Relaxed crystal structures

HgZn3Se4 (P-43m), relaxed in r2SCAN+rVV10:
{"group": "P-43m", "cell": {"a": 5.764}, "sites": [["Zn", "3c", 0, 0.5, 0.5], ["Hg", "1a", 0, 0, 0], ["Se", "4e", 0.2632, 0.2632, 0.2632]]}

HgGa2GeAs4 (I-42m), relaxed in r2SCAN+rVV10:
{"group": "I-42m", "cell": {"a": 5.784, "c": 11.326}, "sites": [["Hg", "2a", 0, 0, 0], ["Ge", "2b", 0, 0, 0.5], ["Ga", "4d", 0, 0.5, 0.25], ["As", "8i", 0.2631, 0.2631, 0.1293]]}

HgAl2GeAs4 (I-42m), relaxed in r2SCAN+rVV10:
{"group": "I-42m", "cell": {"a": 5.803, "c": 11.269}, "sites": [["Hg", "2a", 0, 0, 0], ["Ge", "2b", 0, 0, 0.5], ["Al", "4d", 0, 0.5, 0.25], ["As", "8i", 0.2647, 0.2647, 0.1301]]}

HgGa2SiAs4 (I-4), relaxed in r2SCAN+rVV10:
{"group": "I-4", "cell": {"a": 5.694, "c": 11.42}, "sites": [["Hg", "2a", 0, 0, 0], ["Ga", "2b", 0, 0, 0.5], ["Ga", "2c", 0, 0.5, 0.25], ["Si", "2d", 0, 0.5, 0.75], ["As", "8g", 0.2699, 0.2538, 0.1311]]}

HgAl2SiAs4 (I-42m), relaxed in r2SCAN+rVV10:
{"group": "I-42m", "cell": {"a": 5.767, "c": 11.131}, "sites": [["Hg", "2a", 0, 0, 0], ["Si", "2b", 0, 0, 0.5], ["Al", "4d", 0, 0.5, 0.25], ["As", "8i", 0.2705, 0.2705, 0.1277]]}

HgGa2SiAs4 (I-42m), relaxed in r2SCAN+rVV10:
{"group": "I-42m", "cell": {"a": 5.754, "c": 11.168}, "sites": [["Hg", "2a", 0, 0, 0], ["Si", "2b", 0, 0, 0.5], ["Ga", "4d", 0, 0.5, 0.25], ["As", "8i", 0.2688, 0.2688, 0.1269]]}

HgAl2SiAs4 (P-42m), relaxed in r2SCAN+rVV10:
{"group": "P-42m", "cell": {"a": 5.756, "c": 5.604}, "sites": [["Hg", "1a", 0, 0, 0], ["Si", "1d", 0.5, 0.5, 0], ["Al", "2f", 0.5, 0, 0.5], ["As", "4n", 0.264, 0.264, 0.253]]}

HgGaAlSiAs4 (I-4), relaxed in r2SCAN+rVV10:
{"group": "I-4", "cell": {"a": 5.76, "c": 11.148}, "sites": [["Hg", "2a", 0, 0, 0], ["Si", "2b", 0, 0, 0.5], ["Al", "2c", 0, 0.5, 0.25], ["Ga", "2d", 0, 0.5, 0.75], ["As", "8g", 0.2698, 0.2697, 0.1273]]}

HgGaAlSiAs4 (Pc), relaxed in r2SCAN+rVV10:
{"group": "Pn", "cell": {"a": 8.097, "b": 6.892, "c": 6.633, "beta": 90.03}, "sites": [["Al", "2a", 0.252, 0.3319, 0], ["Ga", "2a", 0.7485, 0.3319, 0.0004], ["Hg", "2a", 0.001, 0.8419, 0.0052], ["Si", "2a", 0.0008, 0.1789, 0.4986], ["As", "2a", 0.2346, 0.3361, 0.3708], ["As", "2a", 0.7669, 0.336, 0.3708], ["As", "2a", 0, 0.1952, 0.8544], ["As", "2a", 0.0005, 0.8507, 0.3992]]}

HgGaAlSiAs4 (P-421m), relaxed in r2SCAN+rVV10:
{"group": "P-42_1m", "cell": {"a": 5.761, "c": 11.143}, "sites": [["Al", "2a", 0, 0, 0], ["Ga", "2b", 0, 0, 0.5], ["Hg", "2c", 0, 0.5, 0.7518], ["Si", "2c", 0, 0.5, 0.251], ["As", "4e", 0.2714, 0.7714, 0.8778], ["As", "4e", 0.7679, 0.2679, 0.3769]]}
